Relaxed surfaces of Ta2O5 (C2/c)

Miller indices refer to the conventional cell with roughly a = 5.5 Å, b = 5.5 Å, c = 13.3 Å, beta = 101.8°. A slab's termination, or an adsorbate's site, needn't be the most stable one. Unless it was free, the lattice is the bulk crystal's, which may come from another functional.

A (001) slab (20 O and 8 Ta atoms), relaxed in RPBE:
28
Lattice="5.5348 0 0 0 5.533 0 0 0 26.3614" pbc="T T F"
O 1.752 1.232 7.036
O 4.519 3.998 7.036
O 4.532 1.243 7.136
O 1.765 4.009 7.136
Ta 3.075 2.544 7.445
Ta 0.308 5.31 7.445
O 3.075 2.544 9.343
O 0.307 5.31 9.343
O 1.684 1.146 11.28
Ta 3.001 2.467 11.262
O 4.451 3.913 11.28
Ta 0.234 5.233 11.262
O 4.463 1.159 11.778
O 1.695 3.926 11.778
O 3.094 2.558 13.478
O 0.326 5.324 13.478
Ta 4.555 1.25 13.994
O 0.338 2.57 13.976
Ta 1.787 4.017 13.994
O 3.105 5.337 13.976
O 4.481 1.173 15.913
O 1.714 3.94 15.913
Ta 4.481 1.173 17.811
Ta 1.714 3.94 17.811
O 3.024 2.474 18.12
O 0.257 5.241 18.12
O 0.27 2.485 18.22
O 3.037 5.252 18.22

A (001) slab with H added as an adsorbate (1 H, 20 O and 8 Ta atoms, net moment 0.4 μB), relaxed in RPBE with the first 20 atoms held:
29
Lattice="0 5.533 0 -5.5348 0 0 0 0 26.3614" pbc="T T F"
O -3.783 1.232 5.786
O -1.016 3.998 5.786
O -1.003 1.243 5.886
O -3.77 4.009 5.886
Ta -2.46 2.544 6.195
Ta -5.227 5.31 6.195
O -2.46 2.544 8.093
O -5.228 5.31 8.093
O -3.851 1.146 10.03
Ta -2.534 2.467 10.012
O -1.084 3.913 10.03
Ta -5.301 5.233 10.012
O -1.072 1.159 10.528
O -3.84 3.926 10.528
O -2.441 2.558 12.228
O -5.209 5.324 12.228
Ta -0.98 1.25 12.744
O -5.197 2.57 12.726
Ta -3.748 4.017 12.744
O -2.43 5.337 12.726
O -1.035 1.205 14.754
O -3.815 3.955 14.753
Ta -1.102 1.142 16.589
Ta -3.753 4.024 16.589
O -2.34 2.634 16.967
O -5.246 5.26 16.964
O -2.484 5.405 17.012
O -5.009 2.394 17.295
H -4.333 1.72 17.507

A (001) slab (10 O and 4 Ta atoms), relaxed in r2SCAN:
14
Lattice="3.854 0 0 -0.0003 3.854 0 0 0 26.2415" pbc="T T F"
O 1.93 0.949 7.613
O 0.001 2.877 7.663
Ta 0.009 0.951 7.997
O 0.01 0.949 9.873
Ta 0.064 0.959 11.771
O 1.947 0.976 11.813
O 0.006 2.892 12.283
O 3.848 0.962 13.959
O 1.906 2.878 14.428
Ta 3.79 2.895 14.471
O 3.844 2.905 16.368
Ta 3.845 2.903 18.245
O 3.852 0.977 18.578
O 1.924 2.905 18.629
